Relaxed structures from a DFT study of an O vacancy near the interface of amorphous Al2O3 on amorphous InGa3Zn2O8

They can include metastable forms and reference structures, such as a clean host or a free molecule. Learned potentials proposed many of the starting structures, and made any amorphous part.

A reaction's end (Al52Ga30H2In10O157Zn20), relaxed in r2SCAN:
271
Lattice="11 0 0 0 11 0 0 0 25.3497" pbc="T T T"
Ga 8.363 3.912 0.237
O 7.866 9.388 0.232
O 0.287 9.912 0.283
In 2.507 3.903 0.446
Zn 7.572 0.346 0.722
Zn 3.607 0.678 0.682
O 5.594 7.192 0.719
Ga 9.584 9.098 0.934
Ga 5.535 5.236 0.974
Ga 3.437 7.342 1.002
O 5.78 3.2 1.212
O 3.677 5.47 1.166
O 8.948 5.467 1.169
O 1.514 7.731 1.203
In 10.984 6.192 1.264
O 8.976 2.825 1.618
O 2.989 2.286 1.679
Zn 10.918 2.865 1.703
O 3.292 10.097 1.717
O 0.359 0.986 1.772
Zn 1.438 9.718 1.908
O 8.983 10.565 2.135
O 6.265 0.354 2.177
O 0.792 4.454 2.322
O 9.86 7.804 2.33
Ga 6.031 2.098 2.623
O 5.999 5.51 2.808
Zn 8.297 6.407 2.775
O 3.924 7.814 2.781
O 7.247 8 3.086
Ga 10.283 0.379 3.175
Zn 8.689 3.681 3.283
Ga 5.615 7.288 3.344
Ga 3.844 9.846 3.442
Ga 2.818 2 3.459
In 7.278 10.014 3.465
O 0.378 9.833 3.608
O 4.64 2.533 3.868
O 7.28 2.455 3.933
Zn 4.765 4.57 3.909
O 0.928 6.704 3.862
Ga 10.706 8.075 3.96
O 2.86 0.329 4.124
Ga 1.26 4.794 4.08
O 10.007 1.864 4.291
O 8.707 5.244 4.314
Zn 2.775 7.124 4.306
O 5.411 9.741 4.386
O 1.754 2.936 4.584
O 3.095 5.208 4.669
O 8.666 10.678 4.91
O 2.941 8.894 5.03
Zn 1.608 10.34 5.143
Ga 8.298 1.52 5.205
O 5.162 7.205 5.168
Ga 5.465 2.434 5.574
O 5.883 4.245 5.626
O 10.027 7.997 5.633
O 0.507 4.688 5.821
Zn 10.68 2.904 5.892
Ga 4.605 8.831 5.972
O 6.631 1.112 6.076
In 7.787 4.981 6.214
Zn 4.778 5.845 6.412
O 8.729 2.861 6.499
In 2.425 3.841 6.538
Zn 10.74 6.324 6.577
O 4.029 2.413 6.745
In 9.112 9.563 6.681
O 0.567 10.279 6.706
O 4.51 10.427 6.98
O 7.078 9.151 7.193
Ga 6.288 10.794 7.371
O 0.945 2.461 7.46
O 9.173 5.756 7.475
O 1.321 7.037 7.478
O 3.619 5.077 7.739
O 6.294 5.997 7.653
Zn 1.481 0.585 7.785
O 4.199 8.025 7.781
Ga 0.855 8.731 7.79
O 8.871 0.243 8.038
Ga 4.43 1.904 8.464
In 8.035 2.185 8.483
O 10.104 8.849 8.481
O 6.119 1.155 8.67
Zn 2.88 6.684 8.706
Ga 3.844 9.772 8.669
In 6.163 7.811 8.771
O 3.133 0.717 8.899
Ga 5.449 4.814 8.946
O 2.023 9.494 8.94
O 7.13 3.979 9.068
Zn 8.805 5.063 9.21
Ga 0.386 2.726 9.252
O 9.653 3.196 9.513
O 5.482 9.693 9.599
O 0.261 0.844 9.685
O 4.495 3.293 9.654
Ga 9.603 10.891 9.745
O 1.648 3.941 9.846
Ga 9.471 7.884 9.906
O 4.83 6.265 9.975
O 7.745 7.327 10.004
Zn 1.911 0.037 10.393
O 10.024 6.199 10.367
O 8.223 0.96 10.514
Zn 6.284 0.227 10.566
O 2.09 6.914 10.605
Ga 3.124 3.332 10.87
O 9.766 9.445 10.977
In 0.744 5.403 11.15
O 3.006 9.82 11.353
O 2.425 1.757 11.525
In 9.096 2.523 11.671
Zn 7.931 6.167 11.653
Ga 4.478 6.248 11.794
O 5.313 1.126 11.939
Ga 2.234 8.28 11.867
O 10.93 3.558 11.954
O 8.148 4.358 12.19
O 3.603 4.583 12.15
O 6.148 6.635 12.44
Zn 3.739 0.211 12.506
O 10.358 1.073 12.805
Ga 1.118 1.556 12.847
Ga 9.824 9.051 12.807
O 3.549 7.449 12.93
O 8.647 7.611 12.961
O 0.651 8.324 12.953
O 0.679 5.62 13.304
O 2.048 0.112 13.547
Ga 6.849 7.985 13.473
O 6.833 9.763 13.545
Ga 6.132 1.592 13.593
O 8.116 2.078 13.622
Al 0.005 4.053 13.653
O 6.011 3.45 13.909
Zn 4.215 4.016 13.915
Al 7.775 3.983 13.889
O 1.26 2.892 14.095
Al 0.681 7.08 14.229
O 9.764 10.02 14.368
Ga 9.462 0.964 14.548
O 9.54 4.069 14.621
Al 3.774 7.516 14.743
O 7.451 5.522 14.901
O 4.196 5.721 15.028
Al 6.632 10.707 14.989
O 5.792 7.627 15.065
O 3.393 9.292 15.078
O 2.083 6.881 15.248
Al 2.061 10.506 15.171
O 10.359 7.268 15.342
O 3.161 3.542 15.622
Al 5.857 5.904 15.713
Al 2.387 5.216 15.776
Al 8.765 6.501 15.762
O 8.094 0.337 15.866
O 10.557 1.931 15.916
Al 1.44 2.53 15.862
Al 10.011 9.014 15.856
H 5.926 2.117 15.962
O 8.338 8.286 16.033
O 0.716 9.681 16.049
O 2.327 0.994 16.085
O 0.803 4.348 16.2
O 5.806 9.879 16.337
Al 9.848 3.602 16.398
H 5.575 1.769 16.513
Al 6.69 8.337 16.702
Al 4.157 9.392 16.686
O 5.684 4.442 16.842
O 8.092 2.909 16.904
O 9.056 5.207 16.975
O 4.193 7.678 17.043
Al 4.117 3.755 17.103
O 6.87 6.54 17.173
Al 7.952 1.217 17.411
Al 7.382 4.466 17.398
O 2.887 5.192 17.572
O 2.996 10.214 17.628
O 1.574 2.554 17.816
Al 1.224 9.611 17.785
Al 2.716 1.038 17.973
O 4.198 2.284 17.971
O 10.341 3.473 18.247
Al 1.162 4.316 18.248
Al 3.037 6.991 18.159
O 1.547 7.923 18.192
O 10.346 9.125 18.187
O 6.51 0.677 18.325
O 6.966 8.692 18.429
O 9.378 0.81 18.451
Al 10.944 1.798 18.549
O 0.987 0.22 18.585
O 0.224 5.762 18.572
Al 7.368 6.979 18.915
Al 9.539 5.102 18.974
Al 10.87 7.464 18.961
O 7.625 4.808 19.109
O 9.103 6.92 19.102
Al 5.178 1.609 19.324
Al 6.457 10.163 19.416
Al 9.527 10.257 19.357
O 3.47 0.851 19.727
O 4.847 9.366 19.709
O 3.583 6.787 19.79
O 1.954 4.264 20.02
O 6.093 6.507 20.064
O 6.065 2.973 20.167
O 0.535 1.903 20.257
O 8.04 10.101 20.26
Al 1.068 0.159 20.481
Al 6.283 4.762 20.521
O 2.133 9.696 20.566
O 5.86 0.53 20.671
O 9.885 4.739 20.69
O 0.289 7.496 20.683
Al 5.035 7.846 20.687
Al 3.803 10.379 20.73
Al 3.017 5.489 20.814
O 10.507 10.368 20.793
Al 1.387 3.055 21.222
O 4.461 4.632 21.38
Al 6.686 1.889 21.507
Al 0.139 5.842 21.553
Al 1.801 8.146 21.556
O 6.356 8.58 21.689
O 1.904 6.257 21.939
O 3.68 8.26 21.888
Al 7.706 9.592 21.928
O 8.36 2.379 22.001
O 7.289 4.925 22.044
O 2.78 2.479 22.233
Al 8.974 4.252 22.169
O 1.13 0.398 22.271
O 0.509 3.996 22.401
O 4.005 10.936 22.495
Al 10.722 10.196 22.605
Al 4.218 3.433 22.668
O 9.199 9.07 22.74
O 9.876 6.055 22.786
O 7.214 0.11 22.9
O 5.717 2.506 22.863
Al 2.585 0.86 23.049
O 0.903 8.834 23.049
O 5.077 6.417 23.398
Al 8.539 1.374 23.483
Al 6.652 5.794 23.462
Al 4.292 7.94 23.496
Al 5.473 10.822 23.537
Al 9.325 7.489 23.573
O 10.049 0.5 23.883
O 9.333 3.799 23.961
Al 0.099 3.987 24.084
O 7.657 7.128 24.072
O 5.448 9.168 24.179
O 4.091 3.512 24.429
O 2.955 8.019 24.639
O 2.162 0.584 24.702
Al 5.757 2.626 24.776
O 6.687 4.597 24.836
Al 1.13 8.398 24.797
O 5.171 0.896 24.9
O 7.592 1.944 24.882
O 0.975 5.19 25.008
O 10.343 7.715 25.009
O 0.563 2.615 25.099
Al 6.649 8.217 25.09
Al 0.456 0.768 25.245

A reaction's end (Al52Ga30H2In10O157Zn20), relaxed in r2SCAN:
271
Lattice="11 0 0 0 11 0 0 0 25.3497" pbc="T T T"
Ga 8.354 3.901 0.238
O 7.863 9.374 0.228
O 0.276 9.901 0.284
In 2.505 3.896 0.442
Zn 7.567 0.329 0.718
Zn 3.602 0.667 0.681
O 5.603 7.192 0.745
Ga 9.58 9.083 0.933
Ga 5.534 5.233 0.967
Ga 3.421 7.336 1.015
O 5.787 3.187 1.213
O 3.676 5.464 1.164
O 8.941 5.455 1.169
O 1.5 7.722 1.204
In 10.973 6.181 1.256
O 8.964 2.811 1.62
O 2.989 2.28 1.676
Zn 10.91 2.857 1.701
O 3.292 10.088 1.722
O 0.353 0.978 1.767
Zn 1.438 9.708 1.901
O 8.979 10.547 2.139
O 6.27 0.342 2.181
O 0.782 4.449 2.325
O 9.857 7.787 2.33
Ga 6.036 2.085 2.623
O 6.001 5.5 2.805
Zn 8.294 6.39 2.783
O 3.916 7.808 2.791
O 7.252 7.987 3.114
Ga 10.283 0.366 3.167
Zn 8.686 3.658 3.291
Ga 5.612 7.278 3.333
Ga 3.845 9.84 3.448
Ga 2.825 1.996 3.456
In 7.282 10.004 3.475
O 0.377 9.822 3.6
O 4.647 2.526 3.87
Zn 4.774 4.561 3.911
O 0.946 6.702 3.873
O 7.271 2.432 3.958
Ga 10.712 8.062 3.956
O 2.862 0.326 4.121
Ga 1.265 4.794 4.078
O 10.008 1.854 4.28
O 8.715 5.223 4.317
Zn 2.788 7.122 4.345
O 5.412 9.753 4.397
O 1.756 2.928 4.578
O 3.104 5.194 4.675
O 8.67 10.669 4.923
O 2.946 8.902 5.049
Zn 1.601 10.342 5.13
Ga 8.317 1.508 5.223
O 5.146 7.21 5.165
Ga 5.502 2.432 5.565
O 5.905 4.247 5.625
O 10.033 7.982 5.629
O 0.526 4.678 5.825
Zn 10.716 2.886 5.869
Ga 4.615 8.841 5.982
O 6.663 1.126 6.129
In 7.812 4.968 6.229
Zn 4.802 5.845 6.412
O 8.771 2.845 6.512
In 2.456 3.837 6.523
Zn 10.76 6.316 6.577
O 4.063 2.411 6.739
In 9.133 9.555 6.689
O 0.555 10.278 6.688
O 4.542 10.429 7.004
O 7.098 9.146 7.204
O 0.983 2.433 7.436
O 1.364 7.032 7.439
Ga 6.319 10.79 7.405
O 9.204 5.737 7.485
O 6.316 6.001 7.649
O 3.645 5.068 7.742
Zn 1.518 0.55 7.78
O 4.215 8.028 7.801
Ga 0.879 8.719 7.755
O 8.88 0.228 8.075
Ga 4.462 1.898 8.455
In 8.06 2.18 8.499
O 10.138 8.818 8.456
O 6.143 1.143 8.721
Zn 2.888 6.67 8.713
Ga 3.866 9.772 8.691
In 6.181 7.809 8.774
O 3.164 0.722 8.904
Ga 5.467 4.811 8.934
O 2.028 9.529 8.892
O 7.154 3.978 9.037
Ga 0.415 2.72 9.206
Zn 8.829 5.058 9.225
O 9.694 3.195 9.535
O 5.506 9.692 9.626
O 0.281 0.856 9.698
O 4.531 3.282 9.657
O 1.641 3.948 9.837
Ga 9.624 10.906 9.776
Ga 9.513 7.885 9.894
O 4.848 6.255 9.973
O 7.778 7.355 9.988
Zn 1.928 0.042 10.389
O 10.039 6.197 10.376
Zn 6.341 0.199 10.595
O 8.254 0.979 10.557
O 2.057 6.905 10.588
Ga 3.122 3.349 10.829
O 9.812 9.446 10.97
In 0.732 5.38 11.206
O 3.024 9.794 11.308
O 2.513 1.744 11.502
Zn 7.978 6.213 11.636
In 9.235 2.535 11.684
Ga 4.516 6.239 11.796
Ga 2.236 8.261 11.848
O 5.413 0.946 12.128
O 0.051 3.536 12.089
O 8.275 4.382 12.097
O 3.617 4.579 12.12
O 6.187 6.676 12.407
Zn 3.729 0.152 12.52
O 10.423 1.03 12.79
Ga 1.166 1.601 12.803
Ga 9.877 9.066 12.812
O 3.574 7.453 12.893
O 8.658 7.66 12.949
O 0.683 8.361 12.975
O 0.653 5.691 13.315
O 2.048 0.098 13.507
Ga 6.31 1.75 13.499
Ga 6.868 7.996 13.495
O 8.169 2.002 13.608
O 6.827 9.794 13.617
O 6.147 3.581 13.686
Zn 4.173 3.889 13.842
Al 7.881 4.1 13.794
Al 0.167 4.1 13.864
O 1.431 2.858 14.071
Al 0.698 7.128 14.277
O 9.729 10.004 14.387
Ga 9.574 0.946 14.544
O 9.533 4.031 14.572
H 4.498 2.236 14.686
Al 3.791 7.499 14.703
O 7.506 5.621 14.774
H 6.037 0.921 14.877
O 4.186 5.664 14.951
O 5.745 7.573 15.04
O 3.417 9.309 15.047
Al 2.061 10.516 15.139
O 2.123 6.92 15.249
Al 6.886 10.503 15.174
O 10.351 7.332 15.378
Al 5.861 5.772 15.578
Al 8.778 6.525 15.718
O 3.059 3.616 15.799
O 10.601 1.945 15.874
Al 1.481 2.582 15.863
O 0.702 4.384 15.892
Al 2.435 5.267 15.89
O 8.265 0.269 15.961
O 8.222 8.257 16.032
Al 9.955 9.053 15.956
O 0.705 9.717 16.02
O 2.321 1.01 16.056
Al 4.574 2.925 16.254
Al 9.877 3.625 16.366
O 5.834 9.809 16.39
O 5.808 4.156 16.498
Al 6.533 8.163 16.746
Al 4.151 9.41 16.664
O 8.137 2.872 16.91
O 9.021 5.21 16.92
O 4.216 7.721 17.09
O 6.725 6.367 17.158
Al 7.366 4.428 17.346
Al 8.063 1.212 17.461
O 4.415 1.921 17.628
O 2.596 5.436 17.636
O 2.983 10.222 17.597
Al 1.214 9.666 17.744
O 1.606 2.616 17.815
Al 2.755 1.043 17.914
O 10.255 9.155 18.077
O 10.371 3.503 18.207
Al 2.983 7.076 18.183
O 1.489 8.015 18.24
O 6.633 0.609 18.315
Al 1.272 4.396 18.373
O 6.904 8.548 18.446
O 9.452 0.857 18.509
O 1.004 0.246 18.58
Al 0.005 1.851 18.557
O 0.183 5.77 18.599
Al 7.324 6.851 18.925
Al 9.534 5.087 18.956
Al 10.833 7.475 18.951
O 7.589 4.798 19.072
O 9.067 6.904 19.08
Al 5.248 1.561 19.196
Al 9.542 10.274 19.343
Al 6.472 10.071 19.377
O 3.506 0.961 19.653
O 4.822 9.374 19.678
O 3.547 6.841 19.816
O 6.05 2.931 20.119
O 1.965 4.28 20.088
O 6.044 6.459 20.093
O 8.051 10.068 20.224
O 0.56 1.919 20.267
Al 1.077 0.171 20.483
Al 6.23 4.719 20.527
O 5.82 0.485 20.62
O 2.204 9.772 20.597
O 9.864 4.731 20.68
O 0.275 7.531 20.674
Al 4.998 7.853 20.666
Al 3.88 10.506 20.682
Al 3.024 5.525 20.844
O 10.532 10.34 20.77
Al 1.388 3.057 21.262
O 4.451 4.618 21.395
Al 6.656 1.844 21.483
Al 0.118 5.863 21.537
Al 1.82 8.176 21.543
O 6.343 8.583 21.645
O 1.874 6.274 21.945
O 3.677 8.221 21.912
Al 7.699 9.578 21.898
O 8.336 2.359 21.979
O 7.267 4.893 22.036
Al 8.96 4.234 22.155
O 1.097 0.416 22.281
O 2.767 2.465 22.261
O 0.481 3.994 22.408
O 4.011 10.956 22.487
Al 10.714 10.19 22.597
Al 4.21 3.411 22.674
O 9.188 9.068 22.726
O 5.705 2.479 22.847
O 9.853 6.055 22.77
O 7.193 0.105 22.859
O 0.905 8.845 23.046
Al 2.569 0.837 23.054
O 5.071 6.392 23.447
Al 8.523 1.365 23.466
Al 6.647 5.775 23.455
Al 4.284 7.916 23.508
Al 5.465 10.808 23.537
Al 9.313 7.487 23.563
O 10.027 0.486 23.881
O 9.315 3.787 23.954
Al 0.081 3.977 24.086
O 7.647 7.118 24.061
O 5.448 9.152 24.17
O 4.097 3.496 24.436
O 2.153 0.562 24.708
O 2.95 8.017 24.655
Al 5.756 2.608 24.775
O 6.685 4.583 24.835
Al 1.124 8.393 24.791
O 5.172 0.877 24.905
O 7.583 1.924 24.872
O 0.966 5.175 25.009
O 10.336 7.706 24.998
O 0.551 2.602 25.096
Al 6.644 8.202 25.087
Al 0.443 0.756 25.241

A reaction's end (Al52Ga30H2In10O157Zn20), relaxed in r2SCAN:
271
Lattice="11 0 0 0 11 0 0 0 25.3497" pbc="T T T"
Ga 8.375 3.891 0.235
O 7.877 9.377 0.226
O 0.289 9.909 0.288
In 2.526 3.892 0.436
Zn 7.576 0.334 0.715
Zn 3.617 0.663 0.672
O 5.632 7.19 0.752
Ga 9.591 9.088 0.932
Ga 5.55 5.233 0.969
Ga 3.428 7.332 1.017
O 5.789 3.183 1.211
O 3.691 5.463 1.158
O 8.952 5.453 1.163
O 1.512 7.727 1.208
In 10.983 6.185 1.253
O 8.98 2.806 1.624
O 2.991 2.273 1.674
Zn 10.926 2.862 1.699
O 3.288 10.099 1.731
O 0.363 0.98 1.775
Zn 1.434 9.711 1.917
O 8.98 10.548 2.146
O 6.27 0.335 2.169
O 0.783 4.456 2.328
O 9.856 7.786 2.325
Ga 6.021 2.075 2.62
O 5.991 5.488 2.815
Zn 8.294 6.375 2.776
O 3.917 7.805 2.79
O 7.255 7.972 3.133
Ga 10.282 0.374 3.17
Zn 8.684 3.626 3.304
Ga 5.61 7.269 3.34
Ga 2.8 1.982 3.453
Ga 3.828 9.843 3.459
In 7.273 9.995 3.467
O 0.361 9.819 3.611
O 4.626 2.504 3.865
Zn 4.748 4.543 3.901
O 0.925 6.702 3.889
O 7.254 2.412 3.96
Ga 10.687 8.062 3.965
O 2.824 0.317 4.136
Ga 1.249 4.79 4.084
O 9.977 1.841 4.302
O 8.695 5.203 4.316
Zn 2.774 7.12 4.331
O 5.402 9.753 4.393
O 1.737 2.925 4.575
O 3.087 5.193 4.678
O 8.63 10.651 4.947
O 2.936 8.896 5.047
Ga 8.274 1.484 5.24
O 5.139 7.203 5.169
Zn 1.577 10.316 5.158
Ga 5.458 2.405 5.571
O 5.86 4.222 5.625
O 9.986 7.966 5.63
O 0.49 4.663 5.825
Zn 10.656 2.887 5.894
Ga 4.614 8.839 5.98
O 6.623 1.113 6.156
In 7.759 4.96 6.208
Zn 4.75 5.829 6.396
O 8.719 2.83 6.529
In 2.402 3.811 6.533
Zn 10.705 6.296 6.565
O 4.006 2.394 6.73
In 9.071 9.525 6.706
O 0.481 10.246 6.694
O 4.511 10.425 7.002
O 7.03 9.111 7.193
O 0.906 2.425 7.471
O 9.147 5.718 7.479
O 1.293 7.011 7.455
Ga 6.287 10.772 7.454
O 6.263 5.974 7.645
O 3.593 5.057 7.737
Zn 1.421 0.535 7.786
O 4.165 8.019 7.792
Ga 0.792 8.692 7.779
O 8.758 0.18 8.124
Ga 4.389 1.876 8.445
In 7.987 2.177 8.511
O 10.053 8.767 8.491
O 6.075 1.156 8.733
Zn 2.834 6.666 8.696
Ga 3.81 9.759 8.672
In 6.125 7.791 8.771
O 3.091 0.699 8.888
Ga 5.387 4.796 8.928
O 1.966 9.508 8.881
O 7.068 3.967 9.095
Ga 0.309 2.69 9.248
Zn 8.729 5.06 9.21
O 9.591 3.188 9.558
O 4.426 3.268 9.64
O 5.468 9.707 9.596
O 0.183 0.812 9.704
Ga 9.517 10.892 9.837
O 1.541 3.925 9.869
O 4.79 6.271 9.947
Ga 9.394 7.86 9.939
O 7.672 7.295 10.037
Zn 1.862 0.004 10.365
O 9.898 6.162 10.453
Zn 6.247 0.237 10.62
O 8.162 0.982 10.595
O 1.998 6.877 10.577
Ga 3.033 3.306 10.826
O 9.689 9.411 11.025
In 0.645 5.375 11.191
O 2.983 9.735 11.257
O 2.345 1.71 11.461
Zn 7.902 6.097 11.709
In 9.017 2.559 11.756
Ga 4.475 6.282 11.756
Ga 2.18 8.224 11.842
O 5.318 1.011 12.12
O 10.799 3.61 12.082
O 3.624 4.581 12.053
O 7.859 4.266 12.309
Zn 3.708 0.041 12.467
O 6.123 6.644 12.459
O 10.274 1.048 12.821
Ga 1.057 1.461 12.808
O 3.532 7.438 12.905
Ga 9.804 8.99 12.868
O 8.646 7.522 13.039
O 0.635 8.286 12.953
H 3.795 2.049 13.335
O 0.747 5.614 13.306
Ga 6.857 7.946 13.537
O 1.978 10.978 13.459
O 6.916 9.73 13.638
O 8.025 2.07 13.742
Ga 6.129 1.427 13.797
Al 0.101 4.067 13.819
Zn 4.145 4.116 13.789
H 3.404 2.007 13.969
O 1.304 2.78 14.019
Al 7.77 3.918 14.052
Al 0.739 7.058 14.255
O 9.787 9.969 14.421
O 5.771 3.231 14.497
Ga 9.5 0.916 14.594
O 9.52 4.095 14.642
Al 3.799 7.498 14.734
O 7.413 5.476 14.961
O 4.237 5.703 15.018
O 3.474 9.297 15.034
O 5.81 7.6 15.111
Al 2.086 10.457 15.117
Al 6.747 10.597 15.137
O 2.146 6.871 15.247
O 10.411 7.249 15.36
O 3.217 3.523 15.583
Al 8.829 6.452 15.691
Al 1.499 2.554 15.81
Al 5.835 5.894 15.822
O 8.21 0.277 15.943
O 10.581 1.937 15.905
O 0.798 4.333 15.888
Al 2.496 5.199 15.862
O 2.348 0.987 15.963
O 8.352 8.204 16.044
Al 10.041 8.98 15.955
O 0.771 9.649 16.023
Al 4.837 3.066 16.18
Al 9.913 3.627 16.406
O 5.876 9.806 16.444
Al 4.202 9.361 16.672
Al 6.74 8.264 16.788
O 8.12 2.918 16.91
O 5.745 4.378 16.868
O 9.091 5.227 16.987
O 4.182 7.659 17.043
O 6.832 6.499 17.268
Al 8.092 1.232 17.439
Al 7.424 4.498 17.428
O 4.521 1.942 17.47
O 2.655 5.359 17.605
O 3.032 10.23 17.551
O 1.681 2.598 17.747
Al 1.276 9.657 17.746
Al 2.853 1.065 17.809
O 10.311 9.145 18.083
O 10.447 3.498 18.212
Al 2.995 7.014 18.166
O 6.686 0.647 18.327
O 1.543 8.006 18.251
Al 1.31 4.369 18.361
O 9.493 0.857 18.471
Al 0.067 1.824 18.511
O 7.054 8.65 18.495
O 1.051 0.238 18.553
O 0.251 5.774 18.609
Al 9.599 5.113 18.989
Al 7.41 6.936 18.993
Al 10.899 7.486 18.973
Al 5.303 1.618 19.111
O 7.68 4.831 19.143
O 9.148 6.93 19.157
Al 9.576 10.281 19.329
Al 6.524 10.133 19.417
O 3.59 1.007 19.539
O 4.87 9.397 19.649
O 3.589 6.83 19.795
O 6.088 2.965 20.087
O 2.011 4.273 20.076
O 6.098 6.505 20.109
O 0.617 1.92 20.227
O 8.103 10.173 20.27
Al 1.114 0.173 20.458
Al 6.279 4.753 20.52
O 5.823 0.524 20.606
O 2.282 9.815 20.586
Al 3.955 10.582 20.63
O 9.94 4.723 20.699
O 0.351 7.539 20.691
Al 5.028 7.885 20.655
O 10.588 10.32 20.746
Al 3.067 5.524 20.837
Al 1.424 3.053 21.248
O 4.499 4.631 21.392
Al 6.675 1.881 21.457
Al 1.879 8.197 21.543
Al 0.181 5.865 21.559
O 6.379 8.638 21.62
O 3.717 8.21 21.908
Al 7.742 9.61 21.912
O 8.359 2.369 21.97
O 7.307 4.907 22.039
O 1.933 6.268 21.956
O 2.813 2.454 22.23
Al 8.993 4.24 22.153
O 1.118 0.437 22.261
O 0.546 3.986 22.421
O 4.045 10.966 22.464
Al 10.752 10.2 22.581
Al 4.239 3.418 22.662
O 9.23 9.074 22.722
O 5.737 2.496 22.837
O 9.9 6.059 22.776
O 7.218 0.111 22.877
Al 2.597 0.833 23.037
O 0.952 8.867 23.045
Al 8.541 1.375 23.46
Al 6.678 5.773 23.461
O 5.104 6.396 23.461
Al 4.303 7.91 23.511
Al 5.489 10.807 23.527
Al 9.343 7.491 23.558
O 10.051 0.496 23.871
O 9.343 3.786 23.949
Al 0.109 3.975 24.088
O 7.676 7.123 24.053
O 5.467 9.15 24.165
O 4.113 3.496 24.424
O 2.171 0.56 24.692
O 2.97 8.016 24.657
Al 5.773 2.612 24.768
O 6.706 4.58 24.839
Al 1.145 8.404 24.792
O 5.187 0.88 24.893
O 7.603 1.935 24.872
O 0.985 5.175 25.016
O 10.361 7.714 24.995
O 0.572 2.602 25.103
Al 6.663 8.199 25.083
Al 0.462 0.758 25.237
